Relaxed structures: I4/mcm W5Si3(101) on Pna21 MgSiN2(010)

1 cell of W5Si3(101) on 2 of MgSiN2(010), with [11-1] along [101]; the film is strained by +3.7% and −2.5% in the plane and −0.2% along its normal. The learned potential PET-MAD placed the film on the substrate, for up to three pairs of terminations. DFT then relaxed up to 6 Å on each side of the interface, with the rest of the substrate held and the rest of the film rigid, and the same atoms of each slab alone.

The interface (24 Mg, 48 N, 42 Si and 30 W atoms), relaxed in r2SCAN+rVV10:
144
Lattice="4.9739 5.2609 0 -4.9739 5.2609 0 0 0 44.8" pbc="T T F"
N -2.08 7.364 6.733
N 2.893 7.364 6.733
Mg -0.058 2.171 6.89
Mg -0.058 7.432 6.89
N -4.252 5.533 7.129
N 0.722 5.533 7.129
Si -2.627 5.908 7.226
Si 2.347 5.908 7.226
N -1.772 4.99 8.357
N 3.202 4.99 8.357
Mg -2.499 3.116 8.467
Mg 2.475 3.116 8.467
Si -0.042 4.886 8.528
Si -0.042 10.147 8.528
N 0.377 3.203 8.71
N 0.377 8.464 8.71
N 0.382 0.575 9.949
N 0.383 5.836 9.949
Si -0.068 2.266 10.127
Si -0.068 7.527 10.127
Mg -2.483 5.713 10.191
Mg 2.491 5.713 10.191
N -1.794 2.385 10.32
N -1.794 7.646 10.32
N 0.697 2.888 11.554
N 0.696 8.149 11.554
Si -2.551 3 11.749
Si 2.422 3 11.749
Mg -0.002 4.82 11.732
Mg -0.003 10.081 11.732
N -2.104 4.688 11.941
N 2.87 4.688 11.941
N -2.104 7.318 13.162
N 2.87 7.318 13.162
Mg -0.002 2.189 13.371
Si -2.551 5.631 13.354
Si 2.422 5.631 13.354
Mg -0.002 7.45 13.371
N -4.28 5.518 13.546
N 0.694 5.518 13.546
N -1.793 5.004 14.779
N 3.18 5.004 14.779
Mg -2.489 3.072 14.954
Mg 2.484 3.072 14.954
Si -0.065 4.891 14.971
Si -0.065 10.152 14.971
N 0.383 3.204 15.164
N 0.383 8.464 15.164
N 0.383 0.573 16.384
N 0.383 5.834 16.384
Si -0.065 2.261 16.577
Mg -2.489 5.702 16.594
Mg 2.485 5.702 16.594
Si -0.065 7.521 16.577
N -1.793 2.373 16.769
N -1.793 7.634 16.769
N 0.694 2.888 18.002
N 0.694 8.148 18.002
Si -2.551 3 18.194
Si 2.422 3 18.194
Mg -0.002 4.82 18.177
Mg -0.003 10.081 18.177
N -2.104 4.688 18.387
N 2.87 4.688 18.387
N -2.104 7.318 19.607
N 2.87 7.318 19.607
Mg -0.006 2.186 19.816
Si -2.554 5.63 19.803
Si 2.426 5.633 19.808
Mg -0.002 7.442 19.805
N -4.281 5.525 20.004
N 0.696 5.507 19.994
N -1.794 5.001 21.227
N 3.179 5.026 21.247
Mg -2.484 3.067 21.394
Mg 2.471 3.103 21.369
Si -0.064 4.88 21.42
Si -0.064 10.157 21.434
N 0.383 3.193 21.619
N 0.394 8.465 21.575
N 0.379 5.809 22.829
N 0.378 0.57 22.865
Si -0.047 2.257 23.035
Mg -2.51 5.749 23.021
Si -0.066 7.5 22.957
Mg 2.503 5.688 23.121
N -1.781 7.66 23.15
N -1.772 2.388 23.222
N 0.682 8.139 24.348
N 0.779 2.933 24.433
Si -2.591 3.049 24.587
Si 2.547 3.01 24.622
Mg -0.102 4.847 24.686
Mg 0.149 10.147 24.8
N 3.012 4.702 24.931
N -2.303 4.802 24.868
Si 0.668 2.626 26.328
Si 2.442 5.886 26.329
W 0.316 7.174 26.287
W -2.186 6.109 26.408
W -1.856 3.087 26.906
W 3.12 3.646 27.07
Si 0.702 9.323 27.393
W 0.273 4.893 27.585
W -0.453 0.974 28.022
Si -0.896 6.955 28.646
W -2.563 5.087 28.841
W 1.576 7.381 28.947
Si 2.4 5.058 28.97
W 1.656 2.551 29.101
Si -0.903 3.063 29.379
W -0.36 9.12 29.763
W 0.185 5.089 30.469
Si -4.222 5.906 30.744
Si 2.406 3.936 31.148
W -2.584 3.966 31.12
W 3.234 6.345 31.054
W -1.767 6.777 31.279
Si 0.757 7.253 31.512
W 0.201 2.784 31.931
W -0.339 9.274 32.568
Si -0.896 4.806 32.982
W 1.643 5.272 33.232
Si 2.414 2.844 33.319
W -2.545 2.838 33.353
W -3.334 5.684 33.456
Si 4.086 6.141 33.737
W -0.325 6.961 34.097
W 0.192 2.927 34.727
Si 0.746 9.01 35.129
W 3.169 4.197 35.357
Si -2.561 6.995 35.48
W -1.791 4.61 35.64
W 2.436 7.018 35.592
Si 0.719 5.115 35.752
W 0.215 0.616 36.362
W -0.406 7.163 36.889
W 1.607 3.164 37.338
Si -0.929 2.534 37.563
W -3.286 3.592 37.59
W 2.131 5.847 37.798
Si -2.615 6.033 37.908
Si -0.919 9.418 37.906
W -0.303 4.915 38.145

The strained slab of I4/mcm W5Si3(101) alone (18 Si and 30 W atoms), relaxed in r2SCAN+rVV10:
48
Lattice="4.9739 5.2609 0 -4.9739 5.2609 0 0 0 25.6" pbc="T T F"
W 0.189 7.209 6.916
Si 0.79 2.675 7.085
Si 2.491 6.113 7.089
W -2.266 6.215 7.186
W -1.816 3.324 7.447
Si 0.771 9.577 7.449
W 3.168 3.712 7.685
W 0.292 4.959 8.107
W -0.347 0.951 8.723
Si -0.906 6.999 9.226
W -2.593 5.095 9.411
W 1.598 7.503 9.385
Si 2.433 5.138 9.549
W 1.647 2.65 9.675
Si -0.895 3.133 9.888
W -0.272 9.152 10.295
W 0.198 5.147 10.966
Si -4.205 5.961 11.31
W 3.256 6.427 11.602
W -2.538 4.021 11.684
Si 2.453 4.008 11.702
W -1.758 6.829 11.822
Si 0.777 7.317 12.062
W 0.221 2.849 12.481
W -0.319 9.339 13.117
Si -0.876 4.871 13.532
W 1.663 5.337 13.782
W -2.525 2.903 13.902
Si 2.434 2.908 13.869
W -3.314 5.749 14.006
Si -0.868 0.945 14.286
W -0.305 7.026 14.646
W 0.212 2.992 15.277
Si 0.765 9.075 15.678
W 3.189 4.261 15.906
Si -2.542 7.059 16.03
W 2.456 7.082 16.142
W -1.772 4.675 16.19
Si 0.739 5.18 16.302
W 0.235 0.681 16.912
W -0.386 7.228 17.438
W 1.627 3.229 17.888
Si -0.909 2.598 18.113
W -3.266 3.657 18.139
W 2.151 5.912 18.347
Si -2.595 6.098 18.457
Si -0.899 9.483 18.456
W -0.283 4.98 18.694

The interface (24 Mg, 48 N, 42 Si and 30 W atoms), relaxed in r2SCAN+rVV10:
144
Lattice="4.9739 5.2609 0 -4.9739 5.2609 0 0 0 44.8" pbc="T T F"
N 0.668 2.891 6.658
N 0.668 8.152 6.658
Mg -0.051 4.757 6.813
Mg -0.051 10.018 6.813
Si -2.768 3.144 7.137
Si 2.206 3.144 7.137
N -2.064 4.677 7.079
N 2.91 4.677 7.079
N -2.09 7.309 8.262
N 2.883 7.309 8.262
Mg -0.035 2.175 8.43
Si -2.558 5.628 8.447
Si 2.416 5.628 8.447
Mg -0.035 7.436 8.43
N -4.284 5.516 8.633
N 0.69 5.516 8.633
N -1.798 5.019 9.886
N 3.176 5.019 9.886
Mg -2.49 3.079 10.085
Mg 2.484 3.079 10.085
Si -0.067 4.893 10.065
Si -0.067 10.154 10.065
N 0.373 3.203 10.259
N 0.373 8.464 10.259
N 0.381 0.576 11.478
N 0.381 5.836 11.478
Si -0.065 2.261 11.676
Mg -2.489 5.702 11.693
Mg 2.485 5.702 11.693
Si -0.065 7.521 11.676
N -1.793 2.373 11.868
N -1.793 7.634 11.868
N 0.694 2.888 13.101
N 0.694 8.148 13.101
Si -2.551 3 13.293
Si 2.422 3 13.293
Mg -0.002 4.82 13.276
Mg -0.003 10.081 13.276
N -2.104 4.688 13.486
N 2.87 4.688 13.486
N -2.104 7.318 14.706
N 2.87 7.318 14.706
Mg -0.002 2.189 14.915
Si -2.551 5.631 14.898
Si 2.422 5.631 14.898
Mg -0.002 7.45 14.915
N -4.28 5.518 15.091
N 0.694 5.518 15.091
N -1.793 5.004 16.323
N 3.18 5.004 16.323
Mg -2.489 3.072 16.499
Mg 2.484 3.072 16.499
Si -0.065 4.891 16.516
Si -0.065 10.152 16.516
N 0.383 3.204 16.708
N 0.383 8.464 16.708
N 0.383 0.573 17.928
N 0.383 5.834 17.928
Si -0.065 2.261 18.121
Mg -2.489 5.702 18.138
Mg 2.485 5.702 18.138
Si -0.065 7.521 18.121
N -1.793 2.373 18.313
N -1.793 7.634 18.313
N 0.694 2.888 19.546
N 0.694 8.148 19.546
Si -2.55 2.991 19.739
Si 2.423 2.996 19.733
Mg 0.009 4.83 19.741
Mg -0.009 10.086 19.732
N -2.103 4.677 19.945
N 2.855 4.685 19.937
N -2.083 7.295 21.126
N 2.876 7.304 21.142
Mg -0.022 2.205 21.356
Si -2.555 5.622 21.352
Si 2.431 5.621 21.367
Mg 0.01 7.467 21.366
N -4.284 5.551 21.548
N 0.696 5.547 21.576
N 3.203 4.931 22.758
N -1.818 4.999 22.795
Mg -2.484 3.042 22.925
Mg 2.474 3.004 22.874
Si -0.1 4.926 22.981
Si -0.041 10.16 22.974
N 0.396 3.259 23.138
N 0.458 8.5 23.137
N 0.496 0.594 24.38
N 0.287 5.879 24.417
N -1.8 2.02 24.502
Si -0.032 2.31 24.552
Mg 2.303 5.159 24.62
Si -0.011 7.657 24.578
Mg -2.383 5.716 24.689
N -1.764 7.732 24.662
Si 0.062 0.365 26.243
W 2.895 7.196 26.358
Si -1.866 7.853 26.425
W 0.313 5.988 26.629
W 0.572 2.934 26.94
W 0.634 8.612 27.078
Si -1.722 4.176 27.209
W 2.67 4.78 27.598
W -3.012 6.111 28.107
Si 1.613 6.77 28.794
W -0.872 1.967 29.027
W -0.097 4.909 28.96
Si -0.114 10.121 28.962
W -0.855 7.624 29.141
Si 1.575 2.928 29.427
W -2.816 3.712 29.771
W 2.693 4.917 30.494
Si -1.754 5.727 30.839
W 0.734 0.905 31.081
W -0.101 3.794 31.206
Si -0.072 9.022 31.18
W 0.696 6.611 31.321
Si 3.232 7.08 31.566
W -2.298 7.872 31.985
W -2.838 3.84 32.621
Si 1.579 4.633 33.036
W 4.119 5.099 33.286
W -0.07 2.665 33.406
Si -0.085 7.932 33.373
W -0.859 5.511 33.51
Si -3.387 5.968 33.791
W 2.15 6.788 34.151
W -2.307 8.015 34.781
Si -1.753 3.576 35.183
W 0.67 9.284 35.41
Si -0.087 6.822 35.534
W -0.063 1.584 35.646
W 0.683 4.437 35.694
Si 3.193 4.942 35.806
W -2.284 5.704 36.416
W 2.069 6.99 36.943
W -0.892 8.252 37.392
Si 1.546 2.361 37.617
W -0.811 3.419 37.644
W -0.368 0.413 37.851
Si -3.418 3.984 37.96
Si -0.14 5.86 37.962
W 2.172 4.742 38.198

The interface (24 Mg, 48 N, 42 Si and 30 W atoms), relaxed in r2SCAN+rVV10:
144
Lattice="4.9739 5.2609 0 -4.9739 5.2609 0 0 0 44.8" pbc="T T F"
N -2.08 7.364 6.665
N 2.893 7.364 6.665
Mg -0.058 2.171 6.822
Mg -0.058 7.432 6.822
N -4.252 5.533 7.061
N 0.722 5.533 7.061
Si -2.627 5.908 7.158
Si 2.347 5.908 7.158
N -1.772 4.99 8.289
N 3.202 4.99 8.289
Mg -2.499 3.116 8.399
Mg 2.475 3.116 8.399
Si -0.042 4.886 8.461
Si -0.042 10.147 8.461
N 0.377 3.203 8.643
N 0.377 8.464 8.643
N 0.382 0.575 9.881
N 0.383 5.836 9.881
Si -0.068 2.266 10.059
Mg -2.483 5.713 10.124
Mg 2.491 5.713 10.124
Si -0.068 7.527 10.059
N -1.794 2.385 10.253
N -1.794 7.646 10.253
N 0.697 2.888 11.486
N 0.696 8.149 11.486
Si -2.551 3 11.681
Si 2.422 3 11.681
Mg -0.002 4.82 11.665
Mg -0.003 10.081 11.665
N -2.104 4.688 11.874
N 2.87 4.688 11.874
N -2.104 7.318 13.094
N 2.87 7.318 13.094
Mg -0.002 2.189 13.304
Si -2.551 5.631 13.287
Si 2.422 5.631 13.287
Mg -0.002 7.45 13.304
N -4.28 5.518 13.479
N 0.694 5.518 13.479
N -1.793 5.004 14.712
N 3.18 5.004 14.712
Mg -2.489 3.072 14.887
Mg 2.484 3.072 14.887
Si -0.065 4.891 14.904
Si -0.065 10.152 14.904
N 0.383 3.204 15.097
N 0.383 8.464 15.097
N 0.383 0.573 16.317
N 0.383 5.834 16.317
Si -0.065 2.261 16.509
Mg -2.489 5.702 16.526
Mg 2.485 5.702 16.526
Si -0.065 7.521 16.509
N -1.793 2.373 16.702
N -1.793 7.634 16.702
N 0.694 2.888 17.934
N 0.694 8.148 17.934
Si -2.551 3 18.127
Si 2.422 3 18.127
Mg -0.002 4.82 18.11
Mg -0.003 10.081 18.11
N -2.104 4.688 18.319
N 2.87 4.688 18.319
N -2.104 7.318 19.539
N 2.87 7.318 19.539
Mg 0.004 2.188 19.75
Si -2.551 5.631 19.741
Si 2.424 5.63 19.736
Mg -0.012 7.433 19.727
N -4.279 5.519 19.938
N 0.693 5.507 19.916
N -1.797 5.009 21.178
N 3.178 5.025 21.174
Mg -2.519 3.086 21.304
Mg 2.516 3.08 21.332
Si -0.061 4.879 21.341
Si -0.068 10.145 21.359
N 0.426 3.197 21.543
N 0.348 8.448 21.497
N 0.385 5.824 22.736
N 0.385 0.536 22.799
Si -0.031 2.228 22.925
Si -0.063 7.506 22.916
Mg 2.498 5.734 23.012
N -1.74 2.419 23.09
Mg -2.493 5.71 23.067
N -1.777 7.638 23.17
N 0.747 8.189 24.25
N 0.728 2.841 24.364
Si -2.535 3.097 24.456
Mg -0.045 4.753 24.507
Si 2.465 3.063 24.575
N 2.787 4.769 24.826
Mg 0.01 10.164 24.753
N -2.059 4.714 24.908
W 1.491 6.547 25.904
W 0.819 2.341 26.432
W -1.625 6.418 26.585
Si 0.133 8.335 26.89
W -2.184 3.692 26.967
W 2.769 4.173 27.039
Si 3.648 6.554 27.007
Si 0.247 4.654 27.279
W -4.203 5.324 27.765
W 1.325 6.654 28.539
Si 1.933 2.182 28.759
W -1.425 5.536 29.046
W -0.607 2.653 29.076
Si 3.553 5.498 29.179
W -0.683 8.339 29.342
Si -3.067 3.573 29.55
W 1.312 4.311 29.912
W -4.164 5.609 30.622
Si 0.22 6.36 31.012
W 2.748 6.844 31.249
W -1.434 4.439 31.352
Si 3.545 4.44 31.352
W -2.209 7.28 31.462
Si 0.23 2.485 31.709
W 0.786 8.538 32.127
W 1.326 4.506 32.764
Si -3.091 5.299 33.179
W -1.421 3.338 33.532
W 4.314 5.767 33.456
Si -1.432 8.605 33.523
W -0.657 6.191 33.644
Si 1.857 6.662 33.886
W 1.31 2.201 34.316
W 0.789 8.706 34.962
Si 0.242 4.253 35.344
W 2.751 4.677 35.559
W -1.49 2.235 35.729
Si -1.417 7.484 35.688
W -2.184 5.102 35.788
Si 0.261 0.334 36.131
W 0.789 6.396 36.562
W 1.369 2.435 37.027
Si 1.784 8.52 37.575
W -0.841 8.96 37.559
W -0.679 4.008 37.767
W 3.56 6.423 37.892
Si -1.479 6.443 37.984
Si 1.805 4.642 38.178

The strained slab of I4/mcm W5Si3(101) alone (18 Si and 30 W atoms), relaxed in r2SCAN+rVV10:
48
Lattice="4.9739 5.2609 0 -4.9739 5.2609 0 0 0 25.6" pbc="T T F"
W 1.394 6.461 6.732
W 1.068 2.338 7.14
Si 0.133 8.523 7.306
Si 3.773 6.489 7.355
W -1.463 6.589 7.511
W -2.253 3.569 7.759
Si 0.103 4.569 7.797
W 2.694 4.21 7.941
W -4.168 5.348 8.48
W 1.27 6.602 9.191
Si 1.91 2.145 9.508
W -0.632 2.627 9.738
W -1.381 5.501 9.793
Si 3.569 5.505 9.858
W -0.67 8.305 10.05
Si -3.075 3.532 10.232
W 1.316 4.258 10.63
W -4.145 5.555 11.337
Si 0.244 6.31 11.719
W 2.762 6.815 11.948
W -1.423 4.392 12.055
Si 3.555 4.393 12.054
W -2.199 7.234 12.165
Si 0.24 2.438 12.411
W 0.796 8.492 12.83
W 1.336 4.46 13.466
Si -3.08 5.253 13.881
W -1.41 3.292 14.234
W 4.324 5.72 14.159
Si -1.421 8.558 14.225
W -0.646 6.144 14.347
Si 1.868 6.616 14.589
W 1.32 2.155 15.019
W 0.799 8.66 15.664
Si 0.252 4.207 16.046
W 2.761 4.63 16.261
W -1.48 2.188 16.431
Si -1.407 7.437 16.39
W -2.174 5.056 16.491
Si 0.271 0.287 16.834
W 0.8 6.349 17.265
W 1.379 2.389 17.729
Si 1.794 8.473 18.278
W -0.831 8.913 18.262
W -0.669 3.961 18.47
W 3.571 6.376 18.595
Si -1.469 6.396 18.686
Si 1.815 4.596 18.881
